Relaxed surfaces of HgCdSe2 (P-4m2)

Miller indices refer to the conventional cell with roughly a = 4.4 Å, c = 6.2 Å. A slab's termination, or an adsorbate's site, needn't be the most stable one. Unless it was free, the lattice is the bulk crystal's, which may come from another functional.

A (001) slab (3 Cd, 3 Hg and 6 Se atoms), relaxed in r2SCAN+rVV10 with the first 6 atoms held:
12
Lattice="4.3355 0 0 0 4.3355 0 0 0 31.152" pbc="T T F"
Se 2.168 0 11.751
Hg 0 0 13.295
Se 0 2.168 14.84
Cd 2.168 2.168 16.348
Se 2.168 0 17.857
Hg 0 0 19.401
Hg 0 0 7.103
Se 0 2.168 8.7
Cd 2.168 2.168 10.255
Se 0 2.168 20.891
Cd 2.168 2.168 22.492
Se 2.168 0 23.9
